Relaxed surfaces of CdZn15Ge16As8P24 (P1)

Miller indices refer to the conventional cell with roughly a = 12.1 Å, b = 12.3 Å, c = 11.0 Å, alpha = 116.7°, beta = 63.2°, gamma = 101.7°. A slab's termination, or an adsorbate's site, needn't be the most stable one. Unless it was free, the lattice is the bulk crystal's, which may come from another functional.

A (1-32) slab (24 As, 3 Cd, 48 Ge, 72 P and 45 Zn atoms), relaxed in r2SCAN with the first 64 atoms held:
192
Lattice="18.9836 0 0 6.6076 17.857 0 0 0 24.3372" pbc="T T F"
Ge 14.219 1.646 11.137
As 2.251 1.676 11.125
Cd 4.837 1.672 11.145
P 11.88 1.682 11.125
Ge 7.958 3.907 11.145
As 15.077 3.904 11.135
Zn 17.526 3.91 11.145
P 5.637 4.046 11.134
P 18.299 6.139 11.141
Ge 20.631 6.087 11.14
As 8.808 6.171 11.132
Zn 11.249 6.154 11.124
Zn 4.936 8.375 11.141
P 11.996 8.382 11.132
As 21.471 8.351 11.119
P 5.698 10.607 11.125
Ge 8.03 10.572 11.143
As 15.18 10.61 11.142
Zn 17.625 10.61 11.143
As 8.887 12.839 11.137
Zn 11.335 12.841 11.14
P 18.38 12.842 11.116
Ge 20.717 12.792 11.093
P 12.082 15.082 11.115
Ge 14.42 15.05 11.141
As 21.57 15.063 11.131
Ge 8.1 17.248 11.136
As 15.277 17.315 11.146
Zn 17.729 17.305 11.146
P 24.749 17.292 11.129
Ge 14.336 8.339 11.189
Zn 24.009 15.058 11.163
P 21.534 11.648 12.948
Zn 17.361 0.608 13.022
Zn 11.072 2.832 13.018
Zn 17.471 7.295 13.027
Zn 11.174 9.533 13.023
Zn 4.907 11.761 13.015
Zn 17.552 14.007 12.991
Zn 11.273 16.199 13.028
P 14.992 0.567 13.059
Ge 1.583 2.813 13.143
P 8.704 2.795 13.077
P 18.228 2.818 13.129
P 2.415 5.01 13.074
P 11.946 5.039 13.08
Ge 14.291 5.041 13.128
Zn 4.777 5.098 13.051
P 15.104 7.245 13.11
P 5.648 7.297 13.126
Ge 7.996 7.285 13.126
P 8.806 9.489 13.075
P 18.329 9.507 13.112
Ge 20.677 9.481 13.099
P 12.043 11.742 13.115
Ge 14.387 11.743 13.13
P 5.755 13.975 13.131
Ge 8.1 13.972 13.129
P 15.191 13.954 13.064
P 8.907 16.178 13.06
P 18.451 16.196 13.115
Ge 20.798 16.226 13.114
P 5.587 0.514 13.245
Ge 7.915 0.579 13.157
P 2.321 1.756 6.933
P 15.008 4.015 6.926
P 8.673 6.185 6.93
P 21.424 8.455 6.922
P 15.206 10.882 6.865
P 8.843 12.911 6.941
P 21.556 15.184 6.927
P 15.267 17.367 6.914
As 11.637 8.47 7.044
As 11.733 1.77 7.102
As 5.433 3.985 7.104
As 18.129 6.238 7.117
As 5.553 10.711 7.09
As 18.289 12.969 7.105
As 11.953 15.114 7.079
As 24.64 17.399 7.11
Cd 14.216 8.691 7.526
Ge 4.405 1.871 7.664
Zn 14.125 2.017 7.679
Ge 17.079 4.133 7.691
Zn 7.812 4.192 7.687
Ge 10.743 6.329 7.678
Zn 20.532 6.466 7.687
Ge 4.517 8.605 7.671
Zn 7.944 10.921 7.687
Ge 17.254 10.866 7.675
Ge 10.924 13.016 7.683
Zn 20.672 13.194 7.667
Ge 23.622 15.29 7.702
Zn 14.346 15.383 7.669
Ge 17.332 17.505 7.687
Zn 8.043 17.625 7.681
P 5.605 0.465 8.999
Zn 7.988 0.537 8.996
Zn 1.615 2.795 8.977
Zn 14.335 5.008 9.025
Zn 8.037 7.248 9.009
Zn 20.735 9.474 9.005
Zn 14.461 11.721 9.017
Zn 8.15 13.936 9.017
Zn 20.849 16.18 9.015
P 11.943 5.011 9.143
P 5.654 7.259 9.145
P 15.034 0.552 9.235
Ge 17.381 0.582 9.21
Ge 11.1 2.813 9.206
P 18.223 2.781 9.155
P 2.462 4.998 9.239
Ge 4.811 5.07 9.191
Ge 17.509 7.272 9.23
Ge 11.194 9.496 9.209
P 18.349 9.477 9.16
Ge 4.916 11.737 9.205
P 12.069 11.681 9.162
P 21.551 11.701 9.198
P 5.767 13.93 9.176
Ge 17.605 13.981 9.207
P 8.951 16.164 9.233
Ge 11.302 16.168 9.169
P 18.465 16.168 9.175
P 8.753 2.771 9.253
P 15.174 7.208 9.319
P 8.851 9.471 9.256
P 15.254 13.95 9.252
P 2.406 1.692 15.035
As 11.939 1.692 15.047
P 15.078 3.93 15.03
Ge 11.129 6.137 15.016
P 8.791 6.159 15.018
Ge 4.837 8.396 15.05
As 12.033 8.384 15.046
P 21.481 8.396 15.012
P 15.166 10.61 15.031
Ge 17.502 10.595 15.048
P 8.889 12.855 15.03
As 18.341 12.857 15.046
P 21.628 15.187 15.034
P 15.314 17.312 15.042
Ge 4.746 1.678 15.108
Zn 14.403 1.666 15.119
As 5.651 3.927 15.063
Zn 8.114 3.896 15.129
Ge 17.415 3.921 15.051
Zn 20.8 6.129 15.118
As 18.334 6.164 15.06
As 5.738 10.642 15.052
Zn 8.204 10.591 15.122
Ge 11.229 12.831 15.054
As 12.138 15.074 15.061
Zn 14.603 15.053 15.121
Ge 23.955 15.1 15.059
Zn 8.335 17.288 15.121
Ge 17.647 17.297 15.051
As 24.86 17.344 15.055
Zn 14.491 8.348 15.151
Cd 20.948 12.749 15.224
Zn 7.731 0.914 16.595
Ge 17.058 0.872 16.596
Ge 10.76 3.087 16.584
Zn 1.436 3.164 16.572
Ge 4.467 5.331 16.589
Zn 14.122 5.398 16.576
Zn 7.832 7.623 16.566
Ge 17.158 7.555 16.602
Ge 10.854 9.774 16.588
Zn 20.556 9.804 16.636
Zn 14.221 12.089 16.577
Zn 7.93 14.319 16.583
Ge 17.218 14.259 16.611
Ge 10.97 16.476 16.609
Zn 20.628 16.6 16.595
Ge 4.595 11.991 16.664
P 18.081 2.907 17.034
P 11.777 5.13 17.009
P 5.492 7.364 17.028
P 18.187 9.591 17.032
P 11.88 11.805 17.035
P 18.287 16.282 17.042
P 5.394 0.647 17.092
P 5.588 14.066 17.052
P 14.953 0.76 17.292
P 8.659 2.944 17.28
P 2.362 5.187 17.273
P 15.056 7.41 17.3
P 8.75 9.642 17.276
P 15.115 14.122 17.297
P 8.861 16.341 17.281
P 21.559 11.712 17.544

A (1-32) slab (24 As, 3 Cd, 48 Ge, 72 P and 45 Zn atoms), relaxed in r2SCAN with the first 64 atoms held:
192
Lattice="18.9836 0 0 6.6076 17.857 0 0 0 24.3284" pbc="T T F"
P 21.534 11.648 11.093
Zn 17.552 14.007 11.136
P 14.992 0.567 11.203
Zn 17.361 0.608 11.166
P 8.704 2.795 11.222
Zn 11.072 2.832 11.163
P 2.415 5.01 11.218
P 11.946 5.039 11.225
Zn 4.777 5.098 11.196
Zn 17.471 7.295 11.172
P 8.806 9.489 11.219
Zn 11.174 9.533 11.168
Ge 20.677 9.481 11.244
Zn 4.907 11.761 11.16
P 15.191 13.954 11.208
P 8.907 16.178 11.204
Zn 11.273 16.199 11.172
Ge 7.915 0.579 11.302
Ge 1.583 2.813 11.287
P 18.228 2.818 11.273
Ge 14.291 5.041 11.273
P 15.104 7.245 11.254
P 5.648 7.297 11.271
Ge 7.996 7.285 11.27
P 18.329 9.507 11.256
P 12.043 11.742 11.259
Ge 14.387 11.743 11.275
P 5.755 13.975 11.275
Ge 8.1 13.972 11.273
P 18.451 16.196 11.259
Ge 20.798 16.226 11.259
P 5.587 0.514 11.389
Ge 11.126 6.113 13.14
P 2.404 1.703 13.179
Ge 4.744 1.66 13.236
As 11.88 1.672 13.166
Zn 14.328 1.696 13.187
As 5.589 3.931 13.189
Zn 8.033 3.931 13.19
P 15.09 3.928 13.171
Ge 17.422 3.893 13.19
P 8.788 6.163 13.163
As 18.279 6.16 13.184
Zn 20.728 6.162 13.187
Ge 4.828 8.371 13.188
As 11.978 8.384 13.178
Zn 14.418 8.379 13.21
P 21.475 8.403 13.162
As 5.685 10.636 13.193
Zn 8.137 10.626 13.193
P 15.158 10.613 13.176
Ge 17.492 10.569 13.183
Ge 11.235 12.824 13.184
Cd 20.836 12.85 13.192
P 8.896 12.86 13.171
As 18.25 12.854 13.172
As 12.093 15.082 13.181
Zn 14.542 15.088 13.192
Ge 23.958 15.085 13.192
P 21.637 15.224 13.181
Zn 8.266 17.332 13.171
P 15.316 17.317 13.188
Ge 17.647 17.265 13.187
As 24.808 17.349 13.179
P 5.485 0.477 6.789
P 18.026 2.876 7.046
P 11.771 5.099 7.036
P 5.48 7.384 7.031
P 18.173 9.559 7.053
P 11.88 11.806 7.058
P 5.585 14.033 7.051
P 18.266 16.265 7.062
P 21.502 11.854 7.24
P 14.975 0.703 7.297
P 8.692 2.934 7.299
P 2.406 5.168 7.288
P 15.092 7.411 7.321
P 8.818 9.636 7.298
P 15.189 14.1 7.302
P 8.895 16.345 7.279
Zn 7.624 0.82 7.628
Zn 1.255 3.119 7.674
Zn 13.978 5.343 7.694
Zn 7.691 7.578 7.693
Zn 20.393 9.791 7.676
Zn 14.088 12.032 7.704
Zn 7.798 14.271 7.687
Ge 11.185 16.525 7.711
Zn 20.479 16.495 7.701
Ge 17.238 0.928 7.783
Ge 10.957 3.164 7.777
Ge 4.676 5.446 7.764
Ge 17.36 7.625 7.793
Ge 11.079 9.865 7.79
Ge 4.777 12.089 7.767
Ge 17.45 14.327 7.786
Cd 4.89 1.52 9.115
P 11.866 1.635 9.233
Zn 17.53 3.828 9.218
P 5.608 3.963 9.242
Zn 11.256 6.074 9.188
P 18.269 6.092 9.245
Zn 4.951 8.303 9.215
P 11.985 8.335 9.247
Zn 17.635 10.52 9.206
P 5.696 10.565 9.23
Zn 11.347 12.766 9.216
P 18.369 12.785 9.225
Ge 20.71 12.8 9.22
P 12.066 15.041 9.238
Zn 24.028 14.972 9.217
Zn 17.738 17.224 9.22
P 24.74 17.241 9.238
As 2.295 1.668 9.284
Ge 14.207 1.666 9.274
Ge 7.94 3.909 9.279
As 15.088 3.918 9.285
Ge 20.612 6.101 9.276
As 8.816 6.162 9.286
Ge 14.325 8.349 9.312
As 21.486 8.35 9.275
Ge 8.035 10.586 9.274
As 15.193 10.606 9.299
As 8.902 12.845 9.287
Ge 14.403 15.052 9.279
As 21.588 15.057 9.285
Ge 8.093 17.258 9.27
As 15.29 17.306 9.306
P 11.938 4.987 15.019
P 5.525 0.554 15.139
P 18.211 2.805 15.101
P 5.619 7.258 15.085
P 18.321 9.483 15.083
P 12.028 11.728 15.079
P 5.737 13.961 15.104
P 18.434 16.18 15.096
Zn 7.912 0.52 15.194
P 15.021 0.582 15.178
Ge 17.365 0.623 15.187
Zn 1.609 2.75 15.184
P 8.72 2.785 15.171
Ge 11.07 2.827 15.165
P 2.427 5.01 15.159
Zn 14.312 4.988 15.174
Ge 4.766 5.072 15.188
Zn 8.002 7.205 15.181
P 15.119 7.262 15.194
Ge 17.464 7.305 15.191
Zn 20.698 9.399 15.198
P 8.85 9.464 15.171
Ge 11.194 9.548 15.189
Zn 14.412 11.69 15.188
Ge 4.912 11.765 15.228
Zn 8.122 13.913 15.182
P 15.217 13.956 15.187
Ge 17.554 14.009 15.206
P 8.939 16.175 15.157
Ge 11.282 16.228 15.191
Zn 20.813 16.186 15.217
P 21.567 11.633 15.341
Ge 14.1 2.105 16.636
Zn 17.213 4.231 16.65
Ge 7.748 4.274 16.65
Ge 20.502 6.521 16.641
Ge 14.253 8.834 16.65
Zn 17.378 10.922 16.642
Ge 7.945 10.987 16.64
Zn 11.045 13.145 16.642
Zn 23.729 15.384 16.65
Zn 17.436 17.61 16.643
Ge 8.008 17.69 16.623
Zn 4.488 1.962 16.663
Zn 4.651 8.673 16.66
Ge 20.625 13.241 16.662
Ge 14.298 15.475 16.652
Cd 10.92 6.455 16.8
P 11.853 1.844 17.122
P 5.508 4.036 17.131
P 18.252 6.307 17.137
P 18.379 13.001 17.131
P 12.055 15.23 17.147
P 24.751 17.462 17.127
P 12.023 8.719 17.197
P 5.71 10.743 17.156
As 2.233 1.819 17.465
As 14.948 4.093 17.463
As 8.45 6.288 17.524
As 21.368 8.496 17.476
As 15.129 10.808 17.463
As 8.782 12.987 17.451
As 21.473 15.243 17.46
As 15.176 17.456 17.469

A (1-10) slab (16 As, 2 Cd, 32 Ge, 48 P and 30 Zn atoms), relaxed in r2SCAN with the first 64 atoms held:
128
Lattice="11.0557 0 0 0.0521 15.4693 0 0 0 28.0151" pbc="T T F"
P 2.856 6.884 11.004
Zn 9.605 8.833 11.037
Ge 4.157 1.125 11.137
Ge 9.685 1.122 11.138
P 2.8 3.038 11.135
P 8.291 3.008 11.116
Ge 9.605 4.949 11.141
Ge 4.153 4.958 11.13
P 8.287 6.88 11.11
Zn 4.139 8.852 11.05
P 2.75 10.763 11.137
P 8.266 10.779 11.119
Zn 4.22 12.632 11.123
Zn 9.752 12.632 11.127
As 2.797 14.625 11.123
As 8.322 14.62 11.127
P 5.506 1.108 13.048
Zn 1.326 3.03 12.995
Zn 6.842 3.05 12.997
P 11.036 1.102 13.051
P 10.922 4.884 13.06
P 5.496 4.999 13.058
Cd 1.433 6.855 13.066
Zn 6.96 6.863 13.057
As 5.542 8.854 13.057
As 10.978 8.953 13.053
Ge 1.422 10.84 13.075
Ge 6.947 10.827 13.069
P 0.059 12.739 13.065
P 5.577 12.729 13.061
Ge 1.382 14.67 13.09
Ge 6.908 14.667 13.085
Zn 4.11 12.752 14.929
Zn 9.637 12.753 14.925
Zn 4.172 1.091 14.994
Zn 9.697 1.085 14.992
As 2.754 3.091 14.985
As 8.253 3.062 15.002
Ge 4.194 5.041 15.018
Ge 9.651 5.031 15.012
P 8.309 6.958 14.996
Ge 4.161 8.908 15.047
Ge 9.616 8.916 15.038
P 2.782 10.799 14.981
P 8.276 10.827 14.996
P 2.756 14.694 14.993
P 8.274 14.69 14.98
P 2.879 6.963 15.118
P 0.017 1.19 16.918
P 5.53 1.169 16.938
Ge 1.333 3.132 16.945
P 5.53 5.018 16.93
P 11.028 5.032 16.904
Zn 1.309 6.976 16.891
Zn 6.852 6.975 16.87
P 11.006 8.914 16.926
Zn 1.437 10.758 16.908
Zn 6.962 10.8 16.948
As 5.527 12.773 16.929
As 11.091 12.756 16.897
Ge 1.425 14.743 16.928
Ge 6.954 14.735 16.911
Ge 6.859 3.103 16.974
P 5.518 8.93 16.954
P 8.159 2.871 6.949
P 2.607 2.871 6.972
P 2.533 6.87 7.047
P 8.073 6.88 7.095
As 2.638 10.781 7.106
As 8.187 10.79 7.099
P 2.785 14.618 7.125
P 8.332 14.621 7.139
Zn 3.641 4.897 7.58
Zn 9.173 4.896 7.59
Ge 3.743 1.14 7.721
Ge 9.29 1.148 7.722
Zn 3.846 8.677 7.66
Zn 9.384 8.692 7.678
Ge 3.855 12.719 7.786
Ge 9.402 12.721 7.794
Zn 1.508 2.974 9.136
Zn 7.038 2.951 9.099
As 5.561 4.914 9.121
Ge 1.479 6.887 9.075
Ge 6.997 6.896 9.109
Zn 1.363 14.637 9.116
Zn 6.89 14.636 9.116
P 5.505 1.102 9.206
P 11.044 1.109 9.219
As 11.066 4.926 9.155
P 0.068 8.785 9.213
P 5.595 8.801 9.19
Ge 1.386 10.695 9.208
Ge 6.909 10.71 9.186
P 0.097 12.667 9.224
P 5.611 12.672 9.208
P 2.719 3.109 18.839
As 2.818 6.996 18.843
As 8.359 6.999 18.816
P 2.774 10.885 18.839
P 8.363 14.727 18.808
Zn 4.143 1.161 18.89
Zn 9.709 1.164 18.884
P 8.244 3.09 18.867
Zn 4.168 4.973 18.886
Zn 9.688 4.959 18.878
Ge 4.159 9.032 18.883
Ge 9.686 9.037 18.882
P 8.329 10.915 18.865
Ge 9.73 12.816 18.947
P 2.781 14.724 18.866
Ge 4.15 12.796 18.98
Ge 0.994 7.011 20.309
Ge 6.531 7.034 20.279
Ge 0.992 3.122 20.371
Ge 6.504 3.177 20.389
Zn 1.008 10.947 20.364
Zn 6.535 10.937 20.356
Zn 0.973 14.732 20.382
Cd 6.475 14.764 20.532
P 5.472 5.145 20.947
P 10.987 5.09 20.937
P 5.398 8.915 20.86
P 10.915 8.915 20.864
P 10.826 12.82 20.949
P 5.166 12.675 21.02
As 10.855 1.304 21.149
As 5.169 1.497 21.206

A (110) slab (16 As, 2 Cd, 32 Ge, 48 P and 30 Zn atoms), relaxed in r2SCAN with the first 64 atoms held:
128
Lattice="11.0557 0 0 -0.0411 15.4724 0 0 0 28.007" pbc="T T F"
As 5.393 0.794 10.984
Ge 4.031 2.778 11.05
As 11.012 0.796 11.084
Ge 9.632 2.788 11.057
P 5.421 4.666 11.078
P 10.988 4.695 11.062
Ge 4.105 6.613 11.052
Ge 9.633 6.614 11.055
P 5.454 8.523 11.095
P 10.984 8.526 11.101
Zn 4.12 10.47 11.139
Zn 9.645 10.468 11.145
P 5.478 12.414 11.088
P 11.02 12.395 11.067
Zn 3.978 14.249 11.077
Zn 9.568 14.263 11.058
P 2.724 2.709 13.007
P 8.35 2.831 13.003
Zn 1.267 4.583 13.016
Zn 6.779 4.605 13.015
As 2.693 6.572 13.02
As 8.218 6.576 13.025
Ge 1.278 8.539 13.003
Ge 6.804 8.534 13.006
P 2.651 10.442 13.005
P 8.169 10.429 13.009
Ge 1.321 12.378 12.984
Ge 6.85 12.361 12.991
P 8.285 14.189 13.025
P 2.66 14.295 13.03
Zn 1.374 0.769 13.075
Cd 6.904 0.778 13.083
P 10.967 0.745 14.939
Ge 4.065 2.698 14.933
Ge 9.664 2.704 14.924
P 5.473 8.483 14.943
P 11.011 8.487 14.933
Zn 9.533 10.348 14.945
Zn 4.006 10.351 14.947
P 5.443 4.59 14.959
P 11 4.616 14.974
Zn 4.116 6.544 15.013
Zn 9.647 6.548 15.014
As 10.986 12.32 14.969
As 5.423 12.351 14.953
Ge 3.978 14.299 14.962
Ge 9.582 14.288 14.953
P 5.337 0.744 15.053
Ge 1.318 8.471 16.833
Ge 6.843 8.464 16.845
Zn 1.257 0.656 16.886
Zn 6.796 0.654 16.907
As 8.225 2.644 16.873
As 2.667 2.661 16.902
Ge 1.274 4.633 16.889
Ge 6.803 4.604 16.859
P 2.646 6.532 16.882
P 8.161 6.514 16.866
P 2.678 10.377 16.9
P 8.172 10.392 16.872
Zn 6.858 12.343 16.926
P 2.664 14.247 16.902
P 8.229 14.266 16.872
Zn 1.333 12.303 16.967
As 0.097 4.798 6.838
As 5.649 4.798 6.86
P 0.177 0.835 7.046
P 5.717 0.845 7.003
P 5.517 8.589 7.063
P 11.025 8.585 7.078
P 0.033 12.398 7.145
P 5.581 12.409 7.152
Zn 4.513 2.753 7.605
Zn 10.037 2.755 7.614
Ge 4.46 6.619 7.631
Ge 9.968 6.61 7.634
Zn 9.954 14.438 7.647
Zn 4.437 14.454 7.633
Ge 4.456 10.502 7.713
Ge 9.963 10.498 7.722
Ge 1.308 0.842 9.026
Ge 6.832 0.85 8.997
P 2.683 2.767 9.111
P 8.232 2.757 9.142
Zn 1.28 4.674 9.089
Zn 6.809 4.652 9.125
Zn 1.274 8.463 9.137
Zn 6.802 8.462 9.135
Ge 1.285 12.515 9.113
Ge 6.806 12.529 9.137
P 2.641 14.389 9.134
P 2.723 6.603 9.151
P 8.24 6.594 9.165
As 2.628 10.486 9.179
As 8.142 10.492 9.198
P 8.168 14.402 9.152
P 5.392 0.69 18.814
P 10.905 0.689 18.787
P 5.453 4.59 18.783
P 10.979 4.612 18.814
As 10.908 8.43 18.802
P 5.4 12.303 18.776
P 10.896 12.276 18.799
Ge 4.057 14.191 18.81
Ge 9.583 14.189 18.805
Zn 4.117 2.655 18.903
Zn 9.65 2.67 18.894
Zn 3.945 6.458 18.871
Zn 9.436 6.465 18.874
As 5.424 8.427 18.853
Ge 3.992 10.413 18.894
Ge 9.47 10.393 18.865
Ge 1.606 0.71 20.203
Ge 7.146 0.739 20.233
Ge 1.694 4.572 20.299
Ge 7.205 4.636 20.283
Zn 1.585 12.199 20.321
Zn 7.118 12.183 20.33
Zn 7.327 8.389 20.397
Cd 1.812 8.368 20.569
P 2.675 2.584 20.884
P 8.217 2.646 20.877
P 8.43 10.366 20.899
As 2.787 14.273 20.905
As 8.328 14.274 20.907
P 8.34 6.367 21.039
P 3.023 10.52 20.962
P 2.964 6.174 21.087

A (11-2) slab (24 As, 3 Cd, 48 Ge, 72 P and 45 Zn atoms), relaxed in r2SCAN with the first 64 atoms held:
192
Lattice="18.9836 0 0 -6.209 17.9489 0 0 0 24.2699" pbc="T T F"
P 15.125 4.471 11.073
As -0.723 2.145 11.229
Zn 1.729 2.139 11.22
P 8.749 2.148 11.201
Ge 11.083 2.121 11.166
P 5.634 4.373 11.237
Ge 7.979 4.359 11.245
Zn -1.501 4.468 11.204
As 2.478 6.634 11.215
Zn 4.927 6.633 11.218
Ge 14.309 6.65 11.152
P 11.971 6.654 11.207
P -0.696 8.848 11.206
Zn 1.671 8.945 11.209
Ge 11.179 8.854 11.249
P -3.805 11.13 11.219
Ge -1.465 11.059 11.209
As 5.671 11.126 11.185
Zn 8.119 11.118 11.217
P 12.019 13.337 11.247
P 2.495 13.371 11.202
Zn 4.863 13.44 11.205
Ge 1.749 15.6 11.216
As 8.868 15.608 11.208
Zn 11.317 15.602 11.218
P -3.757 17.829 11.228
P 5.682 17.868 11.185
Zn 8.048 17.907 11.188
P 8.831 8.859 11.259
Ge 14.358 13.323 11.251
P -0.572 15.678 11.332
Ge -1.411 17.845 11.254
P 5.6 1.029 13.138
Ge 4.827 3.233 13.128
As 11.842 3.258 13.148
P 8.782 5.509 13.135
Zn 11.144 5.598 13.145
Ge 8.011 7.722 13.14
As 15.162 7.737 13.146
Ge 4.876 9.961 13.146
P 11.989 9.986 13.14
P 8.881 12.234 13.15
Ge 11.213 12.201 13.129
P -3.794 14.467 13.127
Ge -4.562 16.68 13.109
P 15.178 0.841 13.184
Ge 17.506 0.949 13.197
Zn 7.969 1.081 13.156
Cd 14.428 3.239 13.154
P 2.488 3.261 13.153
P -0.653 5.461 13.187
Ge 1.692 5.461 13.183
Zn -1.383 7.707 13.158
P 5.674 7.761 13.155
P 2.529 9.963 13.174
Zn 14.357 10.053 13.153
As -0.62 12.221 13.161
Zn 1.824 12.22 13.162
Ge 8.082 14.435 13.181
Zn -1.432 14.53 13.192
P 5.737 14.475 13.155
As 2.599 16.729 13.178
Zn 5.04 16.727 13.159
P 12.09 16.705 13.155
P -0.709 15.725 6.827
As 14.906 4.217 7.002
As -0.884 8.649 7.04
P 8.569 2.093 7.077
P 11.769 6.585 7.081
P 14.947 11.069 7.069
As 2.301 13.178 7.068
P 11.875 13.355 7.139
As 5.496 17.671 7.058
P 5.541 4.385 7.161
P 8.735 8.869 7.165
P -3.864 17.851 7.158
P 18.225 2.02 7.296
P 2.454 6.511 7.286
P 5.637 10.993 7.273
P 8.812 15.488 7.293
Zn 10.835 1.888 7.711
Zn 17.209 4.148 7.729
Zn 14.045 6.378 7.693
Zn 1.424 8.628 7.739
Zn -1.766 10.806 7.696
Ge 14.071 12.982 7.738
Zn 4.617 13.11 7.742
Zn 1.482 15.386 7.666
Ge -1.627 17.533 7.683
Ge 7.74 4.019 7.761
Ge 10.938 8.509 7.763
Zn 7.806 17.609 7.75
Ge 1.446 1.867 7.88
Ge 4.653 6.358 7.877
Ge 7.837 10.84 7.87
Ge 11.014 15.337 7.874
Ge 14.304 3.335 9.146
Cd -1.278 14.57 9.112
Zn 8.072 1.044 9.203
Ge 17.359 1.048 9.247
Zn 4.795 3.352 9.246
Ge 1.594 5.526 9.234
Zn 11.273 5.544 9.211
Ge -1.471 7.792 9.199
Ge 4.786 10.001 9.222
Zn 14.477 10.043 9.21
Ge 1.734 12.271 9.211
Zn 11.175 12.328 9.245
Ge 7.967 14.492 9.243
Zn -4.636 16.844 9.236
Ge 4.911 16.777 9.199
As 5.604 1.049 9.277
P 15.045 1.094 9.269
P 2.452 3.332 9.292
P 11.935 3.275 9.272
As 8.797 5.538 9.278
P -0.72 5.553 9.262
P 5.659 7.818 9.292
Zn 8 7.843 9.26
P 15.141 7.779 9.253
P 2.474 10.035 9.269
As 11.994 10.03 9.28
P -0.621 12.125 9.28
P 8.834 12.303 9.287
As -3.914 14.518 9.261
P 5.651 14.535 9.264
P 2.546 16.728 9.292
P 12.01 16.807 9.291
P 5.704 11.142 15.023
Ge 11.198 2.026 15.133
P -0.691 2.126 15.104
P 8.846 2.135 15.096
As 5.681 4.386 15.092
Zn 8.126 4.365 15.137
P 2.503 6.628 15.081
P 12.071 6.635 15.078
Ge 14.425 6.561 15.15
Zn 4.869 6.728 15.149
P -0.614 8.835 15.078
As 8.855 8.856 15.117
Zn 11.3 8.853 15.136
Ge -1.388 11.018 15.129
P -3.737 11.136 15.071
Zn 8.06 11.214 15.143
P 2.605 13.327 15.097
Zn -4.486 13.354 15.129
Ge 4.969 13.379 15.137
As 12.059 13.35 15.099
Ge 1.818 15.507 15.135
P 8.888 15.546 15.108
P -0.538 15.622 15.103
As -3.727 17.843 15.083
Zn -1.289 17.843 15.132
P 5.811 17.808 15.103
Zn 1.671 2.238 15.151
Ge -1.383 4.399 15.21
P 15.25 4.41 15.246
Ge 1.74 8.875 15.168
Zn 11.25 15.69 15.152
Ge 8.174 17.798 15.193
Ge 7.791 0.71 16.51
Ge 11.046 5.188 16.488
Ge 14.205 9.722 16.504
Ge -1.607 14.193 16.496
Ge 4.592 2.888 16.608
Ge 7.826 7.307 16.633
Zn -1.575 7.407 16.643
Ge 10.97 11.849 16.613
Zn 1.575 11.906 16.623
Ge -4.818 16.352 16.603
Zn 4.795 16.368 16.625
Zn 17.356 0.625 16.659
Zn 14.216 2.888 16.654
Zn 1.592 5.139 16.661
Zn 7.935 14.056 16.662
Cd 4.743 9.589 16.811
P 11.885 3.151 17.068
P 15.068 7.698 17.095
P -0.752 12.162 17.078
P 2.46 16.63 17.093
P 5.642 0.926 17.228
P 8.911 5.371 17.226
P 12.047 9.9 17.216
P -3.759 14.398 17.212
As 15.032 0.726 17.322
P 2.499 3.047 17.278
As -0.722 5.26 17.344
P 5.75 7.296 17.341
P 8.875 11.984 17.291
As 5.602 14.195 17.298
P 12.074 16.497 17.282
As 2.213 9.711 17.368
